Relaxed surfaces of RhTe2 (C2/m)

Miller indices refer to the conventional cell with roughly a = 20.0 Å, b = 4.0 Å, c = 5.4 Å, beta = 90.3°. A slab's termination, or an adsorbate's site, needn't be the most stable one. Unless it was free, the lattice is the bulk crystal's, which may come from another functional.

A (100) slab (3 Rh and 6 Te atoms), relaxed in RPBE:
9
Lattice="4.0824 0 0 0 5.462 0 0 0 23.1342" pbc="T T F"
Te 0 1.539 7.311
Rh 2.041 2.835 8.434
Te 0 4.444 9.035
Te 2.041 1.617 10.705
Rh 0 0.078 11.567
Te 2.041 4.002 12.429
Te 0 1.174 14.099
Rh 2.041 2.784 14.7
Te 0 4.079 15.823

A (100) slab with H added as an adsorbate (1 H, 6 Rh and 12 Te atoms), relaxed in RPBE with the first 10 atoms held:
19
Lattice="4.0824 5.462 0 -4.0824 5.462 0 0 0 23.1342" pbc="T T F"
Te 0 1.539 6.061
Te 0 7.001 6.061
Rh -2.041 2.835 7.184
Rh 2.041 2.835 7.184
Te 0 4.444 7.785
Te 0 9.906 7.785
Te -2.041 7.079 9.455
Te 2.041 7.079 9.455
Rh 0 0.078 10.317
Rh 0 5.54 10.317
Te -2.041 4.001 11.145
Te 2.041 3.99 11.154
Te -0.026 1.157 12.844
Te 0.025 6.62 12.844
Rh -2.041 2.806 13.439
Rh 2.04 2.737 13.55
Te -0.025 4.14 14.551
Te 0.024 9.602 14.551
H -2.045 7.474 14.962

A (100) slab with H added as an adsorbate (1 H, 6 Rh and 12 Te atoms), relaxed in RPBE with the first 10 atoms held:
19
Lattice="4.0824 5.462 0 -4.0824 5.462 0 0 0 23.1342" pbc="T T F"
Te 0 1.539 6.061
Te 0 7.001 6.061
Rh -2.041 2.835 7.184
Rh 2.041 2.835 7.184
Te 0 4.444 7.785
Te 0 9.906 7.785
Te -2.041 7.079 9.455
Te 2.041 7.079 9.455
Rh 0 0.078 10.317
Rh 0 5.54 10.317
Te -2.034 4.007 11.207
Te 2.034 4.007 11.207
Te 0 1.179 12.805
Te 0 6.67 12.811
Rh -2.053 2.754 13.45
Rh 2.053 2.754 13.45
Te 0 9.517 14.561
Te 0 3.737 15.031
H 0 2.334 15.988

A (100) slab with CH3 added as an adsorbate (1 C, 3 H, 6 Rh and 12 Te atoms), relaxed in RPBE with the first 10 atoms held:
22
Lattice="4.0824 5.462 0 -4.0824 5.462 0 0 0 23.1342" pbc="T T F"
Te 0 1.539 6.061
Te 0 7.001 6.061
Rh -2.041 2.835 7.184
Rh 2.041 2.835 7.184
Te 0 4.444 7.785
Te 0 9.906 7.785
Te -2.041 7.079 9.455
Te 2.041 7.079 9.455
Rh 0 0.078 10.317
Rh 0 5.54 10.317
Te -2.042 4.004 11.131
Te 2.042 3.974 11.19
Te -0.021 1.176 12.833
Te 0.02 6.636 12.832
Rh -2.043 2.818 13.421
Rh 2.043 2.747 13.615
Te -0.044 4.168 14.525
Te 0.044 9.636 14.524
C -2.035 7.393 15.627
H -2.927 6.773 15.777
H -1.143 6.772 15.776
H -2.034 8.197 16.374

A (100) slab with CH3 added as an adsorbate (1 C, 3 H, 6 Rh and 12 Te atoms), relaxed in RPBE with the first 10 atoms held:
22
Lattice="4.0824 5.462 0 -4.0824 5.462 0 0 0 23.1342" pbc="T T F"
Te 0 1.539 6.061
Te 0 7.001 6.061
Rh -2.041 2.835 7.184
Rh 2.041 2.835 7.184
Te 0 4.444 7.785
Te 0 9.906 7.785
Te -2.041 7.079 9.455
Te 2.041 7.079 9.455
Rh 0 0.078 10.317
Rh 0 5.54 10.317
Te -2.031 4.006 11.213
Te 2.031 4.007 11.213
Te 0 1.181 12.816
Te 0.001 6.671 12.798
Rh -2.047 2.741 13.451
Rh 2.048 2.741 13.45
Te 0 9.477 14.579
Te -0.002 3.772 14.995
H -0.016 1.301 16.279
C -0.006 2.325 16.66
H 0.9 2.51 17.246
H -0.901 2.526 17.256
